Relaxed structures from a DFT study of Ti on Si's site at the Si core of the basal 30° Shockley partial in SiC (P63mc)

They can include metastable forms and reference structures, such as a clean host or a free molecule. Learned potentials proposed many of the starting structures, and made any amorphous part.

The defect in the dipole's cell (C448Si447Ti), relaxed in r2SCAN:
896
Lattice="19.1785 -20.1684 -0.681 18.2296 20.1684 0.7312 0 0 12.3107" pbc="T T T"
Si 11.868 0.265 0.046
Si 20.81 -2.2 0.129
C 15.394 -0.33 0.086
C 17.273 -17.956 0.196
Si 20.837 -17.332 0.198
C 20.892 -5.354 0.237
Si 19.101 -4.729 0.226
C 19.046 -2.834 0.156
C 24.404 -2.8 0.183
Si 15.489 -2.219 0.192
Si 26.174 -2.137 0.167
C 15.554 -15.433 0.289
C 20.888 -15.442 0.25
Si 19.114 -14.809 0.262
C 19.141 -12.913 0.292
C 24.502 -12.926 0.313
Si 15.585 -12.288 0.327
Si 20.925 -12.29 0.291
C 15.592 -10.403 0.325
C 20.931 -10.398 0.301
Si 17.368 -9.772 0.301
Si 22.712 -9.763 0.321
C 17.36 -7.879 0.282
C 22.703 -7.862 0.312
Si 15.581 -7.261 0.298
Si 20.915 -7.244 0.28
C 15.56 -5.375 0.27
Si 13.78 -4.756 0.311
Si 24.462 -4.697 0.272
C 13.74 -2.863 0.275
Si 10.25 -2.318 0.337
C 13.806 -12.902 0.367
C 10.257 -10.391 0.428
C 26.287 -10.403 0.381
Si 12.037 -9.774 0.377
Si 28.07 -9.766 0.448
C 12.033 -7.892 0.356
Si 10.253 -7.286 0.418
Si 26.278 -7.214 0.388
C 10.249 -5.414 0.421
C 26.269 -5.306 0.352
C 28.064 -7.851 0.475
Si 8.479 -4.785 0.496
C 8.487 -2.906 0.536
C 31.683 -5.353 0.599
Si 29.913 -4.694 0.56
Si 8.668 0.248 0.592
C 3.223 -2.845 0.668
C 30.033 -2.821 0.706
Si 5 -2.222 0.651
Si 31.793 -2.187 0.719
C 5.075 -0.327 0.75
Si 3.327 0.313 0.779
Si 35.427 0.322 0.843
C 31.894 -0.29 0.853
Si 30.16 0.368 0.939
C 3.427 2.203 0.875
Si 7.051 2.788 0.938
C 8.848 2.115 0.989
C 30.213 2.26 1.045
Si 33.743 2.847 0.968
C 7.091 4.685 0.996
Si 5.304 5.338 0.964
Si 7.112 7.861 1.039
Si 28.485 2.975 1.15
Si 10.698 5.297 1.122
Si 32.019 5.376 1.074
C 10.69 7.213 1.123
C 28.491 4.83 1.167
Si 26.71 5.421 1.242
C 26.708 7.298 1.233
Si 12.472 7.854 1.205
Si 28.488 7.905 1.174
C 12.464 9.755 1.215
Si 24.927 10.399 1.228
C 24.929 12.28 1.224
Si 12.475 12.923 1.249
C 24.997 2.253 1.317
C 12.497 4.684 1.258
C 23.182 4.753 1.322
Si 16.077 5.35 1.327
Si 21.404 5.372 1.342
C 16.053 7.246 1.283
C 21.384 7.264 1.309
Si 17.829 7.876 1.304
Si 23.154 7.896 1.285
C 17.819 9.765 1.293
C 23.15 9.776 1.266
Si 14.25 10.389 1.262
Si 19.598 10.398 1.293
C 14.256 12.29 1.283
C 19.606 12.292 1.3
Si 17.83 12.915 1.309
Si 23.16 12.908 1.27
C 17.857 14.804 1.341
C 23.176 14.791 1.301
Si 16.086 15.439 1.342
Si 21.412 15.431 1.338
Si 25.07 0.354 1.435
C 14.34 2.19 1.421
C 19.705 2.216 1.427
Si 12.524 2.786 1.353
Si 17.917 2.837 1.426
Si 23.222 2.865 1.371
C 17.865 4.726 1.358
C 16.141 17.335 1.406
Si 17.929 17.964 1.421
C 23.339 -0.296 1.524
Si 19.804 0.321 1.532
C 18.008 19.86 1.499
C 18.056 -0.321 1.573
Si 14.451 0.298 1.599
C 19.934 -17.959 1.723
Si 18.169 -17.328 1.743
C 16.39 -2.846 1.73
C 21.719 -2.823 1.692
Si 18.146 -2.21 1.683
Si 23.487 -2.18 1.685
C 12.662 -0.351 1.694
C 18.217 -15.439 1.796
Si 16.448 -14.805 1.828
Si 21.793 -14.815 1.798
C 21.819 -12.916 1.828
Si 18.252 -12.29 1.835
Si 23.606 -12.294 1.849
C 18.259 -10.402 1.839
Si 20.037 -9.768 1.836
C 14.694 -7.881 1.846
C 20.028 -7.872 1.821
Si 18.246 -7.253 1.814
C 18.222 -5.365 1.777
C 23.575 -5.336 1.813
Si 16.439 -4.739 1.791
Si 21.776 -4.718 1.771
C 27.221 -2.719 1.785
Si 12.827 -2.234 1.807
C 16.471 -12.912 1.857
Si 12.924 -12.275 1.916
C 12.927 -10.397 1.907
C 23.608 -10.397 1.866
Si 14.702 -9.771 1.867
Si 25.392 -9.761 1.911
C 25.384 -7.85 1.916
Si 12.913 -7.266 1.883
Si 23.593 -7.232 1.856
C 12.893 -5.38 1.866
Si 11.113 -4.758 1.943
Si 27.192 -4.657 1.889
Si 9.364 -9.775 1.976
C 9.362 -7.899 1.962
Si 7.59 -7.277 2.022
Si 28.965 -7.224 2.033
C 7.598 -5.401 2.046
C 11.066 -2.832 1.951
C 28.976 -5.319 2.051
Si 5.84 -4.75 2.106
Si 7.666 -2.259 2.117
Si 32.591 -4.718 2.165
C 5.878 -2.856 2.164
Si 2.352 -2.208 2.218
Si 29.078 -2.15 2.162
C 7.827 -0.367 2.195
C 32.667 -2.823 2.251
Si 34.452 -2.199 2.28
C 2.423 -0.313 2.296
Si 0.671 0.319 2.32
Si 6.027 0.287 2.278
C 34.531 -0.303 2.374
Si 32.773 0.334 2.414
Si 27.638 0.55 2.359
C 6.127 2.175 2.445
Si 4.345 2.82 2.431
C 29.281 -0.284 2.472
C 32.851 2.224 2.505
C 4.395 4.713 2.488
Si 9.781 2.727 2.619
Si 31.1 2.871 2.58
C 9.791 4.646 2.625
C 31.129 4.757 2.622
Si 8.001 5.31 2.559
C 8.008 7.222 2.583
C 27.621 2.37 2.711
Si 29.372 5.42 2.699
C 29.377 7.297 2.706
Si 9.792 7.851 2.651
C 9.787 9.757 2.677
Si 11.57 10.393 2.745
Si 25.852 2.918 2.826
C 25.828 4.791 2.799
Si 13.395 5.33 2.799
Si 24.054 5.397 2.845
C 13.375 7.232 2.759
C 24.043 7.282 2.821
Si 15.155 7.866 2.81
Si 20.494 7.884 2.846
Si 25.818 7.903 2.778
C 15.145 9.759 2.807
C 20.487 9.77 2.83
C 25.816 9.777 2.759
Si 16.927 10.394 2.829
Si 22.263 10.402 2.81
C 11.57 12.301 2.772
C 16.934 12.29 2.843
C 22.269 12.29 2.812
Si 15.156 12.915 2.832
Si 20.497 12.914 2.84
C 11.607 2.136 2.896
C 22.355 2.23 2.929
Si 15.239 2.824 2.949
C 15.191 4.714 2.867
C 20.527 4.736 2.893
Si 18.745 5.361 2.89
C 18.721 7.255 2.85
C 15.185 14.807 2.865
C 20.519 14.801 2.872
Si 18.753 15.436 2.89
C 18.8 17.33 2.95
C 26.053 -0.248 2.986
Si 22.443 0.336 3.043
C 17.037 2.206 2.974
Si 20.575 2.848 2.951
C 15.402 -0.334 3.13
C 20.696 -0.311 3.09
Si 17.147 0.311 3.086
C 19.044 -2.834 3.237
C 24.448 -2.787 3.249
Si 20.807 -2.199 3.21
C 17.274 -17.955 3.275
Si 20.838 -17.333 3.274
C 20.889 -15.442 3.328
Si 19.115 -14.809 3.339
C 15.561 -5.376 3.344
C 20.891 -5.355 3.316
Si 19.1 -4.729 3.305
Si 24.476 -4.69 3.346
C 13.74 -2.867 3.332
Si 15.488 -2.222 3.256
Si 26.239 -2.119 3.261
Si 11.791 0.255 3.295
C 15.555 -15.432 3.368
C 13.807 -12.901 3.445
C 19.141 -12.914 3.369
C 24.499 -12.924 3.39
Si 15.586 -12.287 3.403
Si 20.925 -12.29 3.368
C 15.592 -10.403 3.4
C 20.931 -10.399 3.378
Si 17.368 -9.772 3.378
Si 22.712 -9.765 3.398
C 12.033 -7.893 3.434
C 17.36 -7.88 3.358
C 22.702 -7.864 3.39
Si 15.581 -7.261 3.375
Si 20.915 -7.245 3.358
C 26.281 -5.298 3.423
Si 13.781 -4.758 3.383
C 10.256 -10.389 3.507
C 26.287 -10.404 3.459
Si 12.036 -9.774 3.453
Si 28.07 -9.768 3.526
Si 10.253 -7.287 3.486
Si 26.283 -7.212 3.462
C 10.248 -5.416 3.492
C 28.065 -7.856 3.551
Si 8.476 -4.791 3.585
Si 29.896 -4.696 3.627
C 8.475 -2.917 3.646
Si 10.229 -2.316 3.598
C 31.675 -5.348 3.676
C 3.224 -2.844 3.74
C 29.944 -2.8 3.713
Si 5.002 -2.221 3.721
Si 31.76 -2.185 3.785
C 5.085 -0.327 3.793
Si 3.332 0.312 3.836
Si 8.594 0.263 3.841
C 31.867 -0.29 3.943
Si 35.43 0.323 3.923
C 3.43 2.202 3.949
Si 30.109 0.357 4.02
Si 7.037 2.803 4.023
Si 33.744 2.848 4.046
Si 5.3 5.343 4.043
C 8.813 2.139 4.085
C 30.209 2.245 4.119
C 7.083 4.695 4.075
Si 7.111 7.86 4.117
C 10.218 -0.507 4.16
Si 28.476 2.928 4.235
C 28.487 4.803 4.249
Si 10.7 5.298 4.196
Si 32.021 5.378 4.153
C 10.691 7.212 4.199
C 12.503 4.689 4.329
Si 26.713 5.415 4.321
C 26.71 7.295 4.311
Si 12.473 7.853 4.282
Si 28.487 7.907 4.253
C 12.465 9.754 4.293
C 23.15 9.776 4.344
Si 14.249 10.39 4.339
Si 24.927 10.4 4.305
C 24.93 12.281 4.3
Si 12.473 12.925 4.326
Si 23.16 12.909 4.346
C 24.998 2.261 4.39
Si 12.537 2.796 4.425
Si 23.223 2.865 4.446
C 17.864 4.725 4.436
C 23.182 4.753 4.399
Si 16.076 5.348 4.405
Si 21.404 5.373 4.419
C 16.052 7.245 4.361
C 21.384 7.265 4.387
Si 17.828 7.876 4.382
Si 23.154 7.896 4.362
C 17.819 9.765 4.37
Si 19.598 10.398 4.371
C 14.254 12.292 4.36
C 19.605 12.291 4.378
Si 17.83 12.914 4.387
C 17.857 14.804 4.42
C 23.176 14.792 4.374
Si 16.087 15.438 4.42
Si 21.413 15.431 4.414
Si 25.111 0.368 4.495
C 14.357 2.191 4.493
C 19.702 2.215 4.505
Si 17.914 2.835 4.504
C 16.147 17.333 4.489
Si 17.932 17.964 4.502
C 23.36 -0.289 4.582
Si 19.793 0.32 4.611
C 18.009 19.86 4.579
C 18.038 -0.32 4.652
Si 14.536 0.298 4.661
C 19.937 -17.96 4.801
Si 18.171 -17.329 4.821
Si 21.78 -4.717 4.845
C 16.378 -2.843 4.809
C 21.73 -2.821 4.763
Si 18.137 -2.209 4.76
Si 23.503 -2.175 4.751
C 12.847 -0.366 4.75
C 18.218 -15.439 4.874
Si 16.448 -14.804 4.906
Si 21.79 -14.811 4.877
C 16.471 -12.911 4.935
C 21.817 -12.914 4.906
Si 18.252 -12.29 4.913
Si 23.606 -12.295 4.928
C 18.258 -10.402 4.917
C 23.609 -10.398 4.944
Si 14.707 -9.777 4.945
Si 20.037 -9.769 4.914
C 14.704 -7.894 4.924
C 20.026 -7.873 4.898
Si 18.243 -7.253 4.891
Si 23.594 -7.232 4.93
C 12.927 -5.419 4.944
C 18.218 -5.365 4.855
C 23.579 -5.336 4.884
Si 16.433 -4.738 4.869
C 27.197 -2.731 4.882
Si 12.872 -2.261 4.88
Si 12.925 -12.274 4.994
C 12.928 -10.396 4.985
Si 25.392 -9.761 4.987
C 9.365 -7.891 5.041
C 25.385 -7.849 4.99
Si 12.929 -7.286 4.961
Si 11.153 -4.838 5.018
Si 27.187 -4.659 4.972
C 11.167 -3.008 5.02
Si 9.366 -9.771 5.054
Si 7.589 -7.278 5.102
Si 28.964 -7.226 5.109
C 7.591 -5.406 5.126
C 28.972 -5.323 5.127
Si 5.83 -4.756 5.184
Si 32.586 -4.722 5.24
C 5.845 -2.87 5.244
Si 7.603 -2.251 5.199
Si 29.023 -2.145 5.226
C 32.644 -2.827 5.313
Si 2.36 -2.209 5.296
Si 34.441 -2.2 5.35
C 7.616 -0.357 5.296
C 2.442 -0.313 5.372
C 34.532 -0.305 5.447
Si 0.68 0.318 5.397
Si 5.93 0.303 5.369
C 29.164 -0.261 5.526
Si 32.778 0.331 5.48
C 6.102 2.189 5.525
Si 4.335 2.832 5.511
C 32.852 2.221 5.581
Si 31.099 2.864 5.65
C 4.389 4.721 5.566
Si 8.003 5.31 5.636
Si 9.8 2.74 5.687
C 9.797 4.653 5.702
C 31.128 4.752 5.697
C 8.008 7.222 5.661
Si 9.793 7.849 5.729
C 27.591 2.371 5.784
Si 29.373 5.42 5.768
C 13.374 7.229 5.838
C 29.378 7.297 5.78
C 9.787 9.755 5.755
C 25.816 9.779 5.837
Si 11.569 10.393 5.822
C 11.569 12.301 5.849
C 10.245 -0.515 5.899
Si 25.837 2.927 5.901
C 15.189 4.713 5.948
C 25.822 4.797 5.879
Si 13.393 5.326 5.88
Si 24.051 5.4 5.923
C 18.722 7.255 5.927
C 24.042 7.284 5.899
Si 15.154 7.865 5.888
Si 20.494 7.884 5.924
Si 25.818 7.904 5.855
C 15.144 9.759 5.884
C 20.487 9.77 5.908
Si 16.926 10.394 5.907
Si 22.263 10.402 5.888
C 16.933 12.29 5.921
C 22.27 12.291 5.889
Si 15.155 12.915 5.909
Si 20.498 12.915 5.918
C 15.182 14.807 5.942
C 20.522 14.802 5.949
C 25.946 -0.286 6.042
C 11.638 2.154 5.955
C 22.358 2.23 6.005
Si 15.235 2.823 6.03
Si 20.577 2.847 6.028
C 20.528 4.736 5.97
Si 18.746 5.361 5.967
Si 18.755 15.436 5.968
C 18.807 17.331 6.028
Si 22.452 0.335 6.108
Si 27.589 0.552 6.146
C 17.034 2.206 6.056
C 15.393 -0.33 6.241
C 20.702 -0.311 6.16
Si 11.869 0.265 6.201
Si 17.143 0.312 6.184
C 19.044 -2.834 6.308
C 24.424 -2.802 6.328
Si 15.488 -2.219 6.347
Si 20.808 -2.2 6.279
Si 26.202 -2.14 6.337
C 17.273 -17.956 6.351
Si 20.837 -17.332 6.353
C 15.554 -15.434 6.445
C 20.889 -15.442 6.406
Si 19.115 -14.809 6.417
C 19.141 -12.913 6.447
Si 20.925 -12.29 6.447
C 17.36 -7.88 6.438
Si 20.915 -7.246 6.434
C 15.56 -5.376 6.425
C 20.891 -5.355 6.39
Si 19.1 -4.729 6.38
Si 24.467 -4.698 6.423
C 13.74 -2.863 6.43
C 13.806 -12.903 6.522
C 24.501 -12.927 6.468
Si 15.585 -12.288 6.482
C 15.592 -10.403 6.481
C 20.931 -10.399 6.456
C 26.287 -10.405 6.536
Si 12.036 -9.774 6.532
Si 17.368 -9.772 6.457
Si 22.712 -9.764 6.475
C 12.033 -7.892 6.512
C 22.702 -7.864 6.466
Si 15.581 -7.261 6.453
Si 26.281 -7.214 6.54
C 26.275 -5.303 6.501
Si 13.78 -4.756 6.466
Si 10.25 -2.318 6.492
C 10.257 -10.391 6.584
Si 28.069 -9.77 6.603
C 28.064 -7.858 6.628
Si 10.253 -7.286 6.573
C 10.249 -5.414 6.577
Si 8.479 -4.785 6.651
Si 29.894 -4.699 6.695
C 8.487 -2.906 6.691
Si 8.668 0.248 6.747
C 31.674 -5.35 6.754
C 3.224 -2.845 6.824
C 29.937 -2.802 6.753
Si 5.001 -2.222 6.807
Si 31.756 -2.193 6.853
C 5.076 -0.327 6.905
Si 3.328 0.313 6.935
C 31.881 -0.298 7.001
Si 35.426 0.322 6.998
C 3.427 2.203 7.03
Si 30.142 0.342 7.078
C 8.848 2.115 7.144
Si 7.051 2.788 7.094
Si 33.743 2.846 7.123
Si 5.304 5.338 7.12
C 30.203 2.24 7.189
C 7.091 4.685 7.151
Si 32.019 5.375 7.229
Si 7.111 7.859 7.194
Si 28.48 2.969 7.304
C 28.491 4.825 7.323
Si 10.698 5.297 7.277
C 10.69 7.212 7.278
Si 28.488 7.904 7.33
C 12.497 4.684 7.413
Si 26.71 5.419 7.397
C 16.053 7.246 7.438
C 26.709 7.297 7.388
Si 12.473 7.853 7.361
Si 23.154 7.896 7.44
C 12.465 9.754 7.37
C 17.819 9.765 7.448
C 23.15 9.776 7.422
Si 14.249 10.39 7.417
Si 19.598 10.398 7.448
Si 24.927 10.399 7.384
C 14.254 12.291 7.438
C 24.93 12.28 7.379
Si 12.473 12.923 7.404
Si 23.16 12.908 7.426
C 24.996 2.251 7.47
Si 12.524 2.786 7.509
Si 23.222 2.864 7.526
C 17.865 4.726 7.513
C 23.182 4.752 7.477
Si 16.077 5.35 7.482
Si 21.404 5.372 7.498
C 21.384 7.264 7.465
Si 17.828 7.876 7.459
C 19.605 12.292 7.456
Si 17.83 12.915 7.465
C 17.856 14.804 7.496
C 23.176 14.791 7.457
Si 16.085 15.438 7.497
Si 21.413 15.431 7.494
Si 25.066 0.351 7.587
C 14.34 2.19 7.577
C 19.705 2.216 7.582
Si 17.917 2.837 7.581
C 16.141 17.334 7.56
Si 17.929 17.964 7.576
C 18.056 -0.322 7.727
C 23.334 -0.298 7.674
Si 19.804 0.32 7.686
C 18.007 19.86 7.654
C 21.712 -2.825 7.837
Si 18.146 -2.21 7.837
Si 23.478 -2.185 7.826
C 12.662 -0.351 7.849
Si 14.451 0.299 7.754
C 19.934 -17.959 7.878
Si 18.169 -17.328 7.898
C 18.222 -5.365 7.932
Si 16.439 -4.739 7.946
Si 21.774 -4.72 7.922
C 16.39 -2.846 7.885
C 18.217 -15.439 7.951
Si 16.448 -14.805 7.983
Si 21.793 -14.815 7.954
C 16.472 -12.912 8.012
C 21.818 -12.917 7.983
Si 18.252 -12.29 7.991
Si 23.606 -12.295 8.005
C 18.259 -10.402 7.994
C 23.608 -10.398 8.021
Si 14.702 -9.771 8.022
Si 20.037 -9.768 7.991
C 14.694 -7.881 8.001
C 20.028 -7.873 7.976
Si 12.913 -7.266 8.038
Si 18.246 -7.253 7.969
Si 23.592 -7.234 8.008
C 12.893 -5.38 8.022
C 23.572 -5.34 7.961
Si 27.183 -4.661 8.047
C 27.192 -2.727 7.955
Si 12.827 -2.234 7.962
Si 12.924 -12.275 8.071
C 12.927 -10.398 8.063
Si 9.364 -9.775 8.131
Si 25.391 -9.764 8.064
C 9.362 -7.899 8.118
C 25.382 -7.854 8.066
Si 11.113 -4.758 8.099
C 11.066 -2.832 8.106
Si 7.59 -7.277 8.178
Si 28.963 -7.228 8.184
C 7.599 -5.401 8.201
C 28.97 -5.326 8.198
Si 5.84 -4.75 8.261
Si 32.586 -4.723 8.317
C 5.878 -2.856 8.32
Si 7.666 -2.259 8.273
Si 29.043 -2.167 8.29
C 32.648 -2.825 8.386
Si 2.352 -2.208 8.373
Si 34.442 -2.2 8.425
C 7.828 -0.367 8.351
Si 6.027 0.287 8.433
C 2.423 -0.313 8.451
C 34.527 -0.305 8.526
Si 0.671 0.319 8.475
Si 27.628 0.542 8.507
C 29.269 -0.299 8.627
Si 32.768 0.329 8.563
C 6.127 2.175 8.601
Si 4.345 2.82 8.586
C 4.395 4.713 8.643
C 32.848 2.219 8.657
Si 31.095 2.861 8.728
Si 8.001 5.31 8.714
C 8.008 7.222 8.739
Si 9.781 2.727 8.775
C 9.792 4.646 8.78
C 31.127 4.75 8.774
Si 9.792 7.85 8.807
C 9.786 9.756 8.833
C 27.618 2.363 8.866
Si 29.371 5.417 8.853
C 13.375 7.232 8.915
C 29.377 7.295 8.861
Si 25.818 7.903 8.933
C 25.816 9.776 8.915
Si 11.569 10.392 8.9
C 11.569 12.3 8.927
Si 25.85 2.916 8.981
C 15.191 4.714 9.022
C 20.527 4.736 9.048
C 25.827 4.789 8.954
Si 13.395 5.33 8.954
Si 18.745 5.36 9.045
Si 24.054 5.396 9
C 18.721 7.255 9.005
C 24.043 7.281 8.977
Si 15.155 7.866 8.966
Si 20.494 7.884 9.001
C 15.145 9.759 8.962
C 20.487 9.77 8.985
Si 16.927 10.394 8.984
Si 22.263 10.402 8.965
C 16.934 12.291 8.998
C 22.269 12.29 8.967
Si 15.155 12.915 8.987
Si 20.497 12.914 8.995
C 15.182 14.807 9.019
C 20.519 14.801 9.027
Si 18.753 15.436 9.045
C 26.039 -0.255 9.138
C 11.607 2.136 9.051
C 17.037 2.206 9.129
C 22.355 2.229 9.084
Si 15.239 2.824 9.104
Si 20.576 2.847 9.106
C 18.8 17.33 9.104
C 20.695 -0.312 9.244
Si 17.148 0.31 9.242
Si 22.442 0.334 9.197
C 15.402 -0.334 9.285
C 17.273 -17.956 9.428
Si 20.838 -17.333 9.429
C 19.043 -2.834 9.391
C 24.403 -2.794 9.386
Si 15.49 -2.222 9.412
Si 20.806 -2.2 9.361
Si 26.18 -2.135 9.402
Si 11.791 0.255 9.45
C 15.554 -15.433 9.521
C 20.889 -15.442 9.483
Si 19.115 -14.809 9.494
C 19.141 -12.914 9.525
C 24.499 -12.924 9.546
Si 20.925 -12.29 9.524
C 20.931 -10.399 9.533
Si 17.368 -9.772 9.534
C 17.361 -7.879 9.514
C 22.702 -7.864 9.545
Si 15.582 -7.261 9.53
Si 20.915 -7.245 9.513
C 15.561 -5.376 9.5
C 20.891 -5.355 9.47
Si 13.782 -4.758 9.539
Si 19.1 -4.729 9.459
Si 24.463 -4.694 9.495
C 13.741 -2.867 9.487
C 13.807 -12.903 9.599
Si 15.586 -12.288 9.558
C 15.592 -10.403 9.555
C 26.287 -10.403 9.614
Si 12.036 -9.774 9.608
Si 22.712 -9.765 9.554
C 12.033 -7.893 9.589
Si 10.253 -7.287 9.641
Si 26.277 -7.22 9.613
C 10.248 -5.416 9.647
C 26.266 -5.317 9.567
C 10.256 -10.39 9.662
Si 28.07 -9.766 9.683
C 28.064 -7.852 9.708
Si 8.477 -4.791 9.74
C 31.68 -5.359 9.832
Si 29.902 -4.715 9.761
C 8.475 -2.917 9.802
C 29.983 -2.846 9.771
Si 10.229 -2.316 9.753
C 3.223 -2.844 9.895
Si 5.002 -2.221 9.876
Si 31.763 -2.189 9.934
C 5.085 -0.326 9.948
Si 3.332 0.312 9.991
Si 8.594 0.263 9.997
C 31.869 -0.295 10.095
Si 35.428 0.322 10.076
C 3.43 2.202 10.105
Si 30.114 0.348 10.175
C 8.813 2.139 10.241
Si 7.037 2.803 10.179
Si 33.742 2.847 10.199
C 7.083 4.696 10.23
Si 5.3 5.343 10.198
C 10.218 -0.507 10.315
C 30.207 2.24 10.271
Si 32.02 5.375 10.306
Si 7.111 7.861 10.272
Si 28.475 2.925 10.389
C 28.487 4.801 10.403
Si 10.7 5.298 10.351
C 10.69 7.213 10.355
Si 12.473 7.853 10.438
Si 28.487 7.906 10.407
C 12.464 9.755 10.449
C 24.997 2.261 10.546
C 12.503 4.689 10.484
Si 26.712 5.414 10.475
C 16.052 7.245 10.517
C 21.384 7.264 10.542
C 26.71 7.294 10.466
Si 17.828 7.875 10.537
Si 23.154 7.896 10.517
C 17.819 9.765 10.526
C 23.15 9.776 10.499
Si 14.25 10.389 10.495
Si 19.598 10.398 10.526
Si 24.927 10.399 10.46
C 14.256 12.288 10.516
C 19.605 12.292 10.534
C 24.93 12.281 10.455
Si 12.476 12.919 10.481
Si 17.83 12.914 10.543
Si 23.16 12.909 10.501
C 23.176 14.792 10.53
Si 25.109 0.369 10.649
C 14.357 2.191 10.649
Si 12.537 2.796 10.58
Si 23.223 2.865 10.601
C 17.864 4.725 10.591
C 23.182 4.753 10.554
Si 16.076 5.348 10.561
Si 21.404 5.373 10.574
C 17.857 14.804 10.575
Si 16.086 15.438 10.574
Si 21.412 15.431 10.569
C 16.141 17.333 10.637
C 23.358 -0.29 10.738
C 19.703 2.215 10.661
Si 17.914 2.835 10.659
Si 17.929 17.964 10.653
C 18.008 19.859 10.733
C 18.039 -0.32 10.808
Si 14.536 0.298 10.816
Si 19.794 0.319 10.767
C 21.721 -2.821 10.919
Si 18.139 -2.209 10.917
Si 23.49 -2.177 10.904
C 12.847 -0.366 10.905
C 19.936 -17.96 10.955
Si 18.17 -17.329 10.976
C 18.217 -15.439 11.029
Si 21.79 -14.811 11.032
Si 18.244 -7.253 11.047
C 18.219 -5.364 11.01
C 23.576 -5.336 11.04
Si 16.434 -4.737 11.024
Si 21.777 -4.717 11.001
C 16.38 -2.843 10.965
C 27.034 -2.779 10.983
Si 12.873 -2.261 11.036
Si 16.447 -14.805 11.06
C 16.471 -12.912 11.09
C 21.817 -12.914 11.061
Si 12.925 -12.274 11.148
Si 18.252 -12.29 11.068
Si 23.605 -12.294 11.083
C 12.928 -10.396 11.14
C 18.258 -10.402 11.072
C 23.608 -10.397 11.1
Si 14.707 -9.777 11.1
Si 20.037 -9.768 11.069
Si 25.391 -9.761 11.143
C 14.705 -7.894 11.079
C 20.027 -7.872 11.054
C 25.384 -7.85 11.147
Si 12.93 -7.286 11.116
Si 23.594 -7.232 11.086
C 12.927 -5.419 11.099
Si 27.144 -4.666 11.115
Si 9.366 -9.771 11.209
C 9.365 -7.891 11.196
Si 11.154 -4.838 11.173
C 11.167 -3.009 11.175
Si 7.589 -7.278 11.257
Si 28.96 -7.214 11.267
C 7.591 -5.406 11.281
C 28.964 -5.29 11.283
Si 5.83 -4.756 11.34
Si 32.589 -4.724 11.395
C 5.845 -2.87 11.399
Si 7.603 -2.251 11.355
Ti 28.974 -2.194 11.398
C 32.649 -2.828 11.468
Si 2.358 -2.209 11.451
Si 34.444 -2.201 11.503
C 7.616 -0.357 11.451
C 2.441 -0.313 11.527
Si 5.93 0.303 11.525
C 34.534 -0.305 11.602
Si 0.679 0.318 11.552
Si 32.781 0.332 11.636
C 29.196 -0.201 11.728
C 6.102 2.189 11.681
C 32.852 2.222 11.734
Si 4.335 2.832 11.666
C 4.389 4.721 11.721
Si 9.8 2.741 11.842
Si 31.1 2.866 11.804
Si 8.003 5.311 11.791
C 8.008 7.223 11.817
C 27.59 2.376 11.941
C 9.797 4.653 11.857
C 31.129 4.754 11.85
Si 29.373 5.421 11.922
C 29.378 7.297 11.935
Si 9.793 7.85 11.885
C 9.786 9.756 11.911
C 25.821 4.799 12.034
Si 13.393 5.326 12.035
C 13.374 7.229 11.994
Si 15.154 7.865 12.044
Si 25.818 7.904 12.01
C 15.144 9.758 12.04
C 25.816 9.779 11.992
Si 11.568 10.395 11.978
Si 22.263 10.402 12.043
C 11.566 12.306 12.006
C 22.27 12.291 12.045
C 10.245 -0.515 12.054
C 11.638 2.155 12.11
Si 25.836 2.93 12.057
C 15.189 4.713 12.103
C 20.528 4.735 12.125
Si 18.746 5.36 12.122
Si 24.051 5.401 12.078
C 18.722 7.255 12.083
C 24.042 7.284 12.054
Si 20.494 7.884 12.079
C 20.487 9.77 12.063
Si 16.927 10.393 12.062
C 16.934 12.29 12.076
Si 15.156 12.914 12.065
Si 20.498 12.915 12.073
C 15.185 14.806 12.097
C 20.521 14.802 12.104
Si 18.754 15.436 12.123
C 25.946 -0.281 12.199
C 17.034 2.206 12.211
C 22.359 2.229 12.162
Si 15.235 2.823 12.185
Si 20.578 2.847 12.184
C 18.804 17.331 12.182
C 20.704 -0.311 12.318
Si 17.143 0.311 12.34
Si 22.454 0.335 12.266
Si 27.592 0.559 12.314
